Relaxed surfaces of ThY6Se8 (Fm-3m)

Miller indices refer to the conventional cell with roughly a = 11.6 Å. A slab's termination, or an adsorbate's site, needn't be the most stable one. Unless it was free, the lattice is the bulk crystal's, which may come from another functional.

A (100) slab (16 Se, 2 Th and 12 Y atoms), relaxed in r2SCAN with the first 15 atoms held:
30
Lattice="8.1354 0 0 0 8.1354 0 0 0 24.359" pbc="T T F"
Se 4.068 4.068 10.576
Se 4.068 0 10.686
Y 2.034 2.034 10.686
Y 6.102 2.034 10.686
Se 0 4.068 10.686
Y 2.034 6.102 10.686
Y 6.102 6.102 10.686
Se 0 0 10.796
Y 4.068 0 13.563
Se 1.956 1.956 13.563
Se 6.179 1.956 13.563
Y 0 4.068 13.563
Th 4.068 4.068 13.563
Se 1.956 6.179 13.563
Se 6.179 6.179 13.563
Se 2.057 2.057 7.7
Se 6.079 2.057 7.7
Se 2.057 6.079 7.7
Se 6.079 6.079 7.7
Th 0 0 7.955
Y 4.068 0 7.97
Y 0 4.068 7.97
Y 2.068 2.068 16.26
Y 6.068 2.068 16.26
Y 2.068 6.068 16.26
Y 6.068 6.068 16.26
Se 4.068 0 16.588
Se 0 4.068 16.588
Se 0 0 16.845
Se 4.068 4.068 16.79

A (100) slab (16 Se, 2 Th and 12 Y atoms), relaxed in r2SCAN with the first 15 atoms held:
30
Lattice="8.1354 0 0 0 8.1354 0 0 0 24.359" pbc="T T F"
Se 2.057 2.057 6.45
Se 6.079 2.057 6.45
Se 2.057 6.079 6.45
Se 6.079 6.079 6.45
Th 0 0 6.705
Y 4.068 0 6.72
Y 0 4.068 6.72
Se 4.068 4.068 9.326
Se 4.068 0 9.436
Y 2.034 2.034 9.436
Y 6.102 2.034 9.436
Se 0 4.068 9.436
Y 2.034 6.102 9.436
Y 6.102 6.102 9.436
Se 0 0 9.546
Se 1.926 1.926 12.242
Se 6.209 1.926 12.242
Se 1.926 6.209 12.242
Se 6.209 6.209 12.242
Y 4.068 0 12.322
Y 0 4.068 12.322
Th 4.068 4.068 12.457
Y 2.078 2.078 14.959
Y 6.057 2.078 14.959
Y 2.078 6.057 14.959
Y 6.057 6.057 14.959
Se 4.068 0 15.326
Se 0 4.068 15.326
Se 0 0 15.529
Se 4.068 4.068 15.62

A (100) slab (16 Se, 2 Th and 12 Y atoms), relaxed in r2SCAN with the first 15 atoms held:
30
Lattice="8.1354 0 0 0 8.1354 0 0 0 24.359" pbc="T T F"
Se 0 0 6.264
Se 4.068 4.068 6.319
Se 4.068 0 6.521
Se 0 4.068 6.521
Y 2.068 2.068 6.849
Y 6.068 2.068 6.849
Y 2.068 6.068 6.849
Y 6.068 6.068 6.849
Y 4.068 0 9.546
Se 1.956 1.956 9.546
Se 6.179 1.956 9.546
Y 0 4.068 9.546
Th 4.068 4.068 9.546
Se 1.956 6.179 9.546
Se 6.179 6.179 9.546
Se 0 0 12.189
Se 4.068 0 12.357
Y 2.037 2.037 12.412
Y 6.099 2.037 12.412
Se 0 4.068 12.357
Y 2.037 6.099 12.412
Y 6.099 6.099 12.412
Se 4.068 4.068 12.549
Th 0 0 15.053
Y 4.068 0 15.084
Y 0 4.068 15.084
Se 2.052 2.052 15.384
Se 6.083 2.052 15.384
Se 2.052 6.083 15.384
Se 6.083 6.083 15.384

A (100) slab with H added as an adsorbate (1 H, 16 Se, 2 Th and 12 Y atoms), relaxed in r2SCAN with the first 15 atoms held:
31
Lattice="8.1354 0 0 0 8.1354 0 0 0 24.359" pbc="T T F"
Se 0 0 6.264
Se 4.068 4.068 6.319
Se 4.068 0 6.521
Se 0 4.068 6.521
Y 2.068 2.068 6.849
Y 6.068 2.068 6.849
Y 2.068 6.068 6.849
Y 6.068 6.068 6.849
Y 4.068 0 9.546
Se 1.956 1.956 9.546
Se 6.179 1.956 9.546
Y 0 4.068 9.546
Th 4.068 4.068 9.546
Se 1.956 6.179 9.546
Se 6.179 6.179 9.546
Se 4.068 0 12.389
Y 2.061 2.061 12.377
Y 6.075 2.061 12.377
Se 0 4.068 12.389
Y 2.061 6.075 12.377
Y 6.075 6.075 12.377
Se 0 0 12.501
Se 4.068 4.068 12.56
Y 4.068 0 15.123
Y 0 4.068 15.123
Se 2.062 2.062 15.314
Se 6.074 2.062 15.314
Se 2.062 6.074 15.314
Se 6.074 6.074 15.314
Th 0 0 15.601
H 0 0 17.713

A (100) slab with H added as an adsorbate (1 H, 16 Se, 2 Th and 12 Y atoms), relaxed in r2SCAN with the first 15 atoms held:
31
Lattice="8.1354 0 0 0 8.1354 0 0 0 24.359" pbc="T T F"
Se 0 0 6.264
Se 4.068 4.068 6.319
Se 4.068 0 6.521
Se 0 4.068 6.521
Y 2.068 2.068 6.849
Y 6.068 2.068 6.849
Y 2.068 6.068 6.849
Y 6.068 6.068 6.849
Y 4.068 0 9.546
Se 1.956 1.956 9.546
Se 6.179 1.956 9.546
Y 0 4.068 9.546
Th 4.068 4.068 9.546
Se 1.956 6.179 9.546
Se 6.179 6.179 9.546
Y 2.095 6.055 12.339
Y 6.041 6.055 12.339
Se 4.068 0.029 12.359
Y 2.043 2.077 12.383
Y 6.092 2.077 12.383
Se 0 4.085 12.487
Se 0 8.109 12.547
Se 4.068 4.037 12.557
Y 4.068 0.095 15.07
Se 2.261 6.076 15.186
Se 5.875 6.076 15.186
Y 0 4.283 15.339
Se 1.951 2.004 15.391
Se 6.184 2.004 15.391
Th 0 7.897 15.461
H 0 5.996 16.749
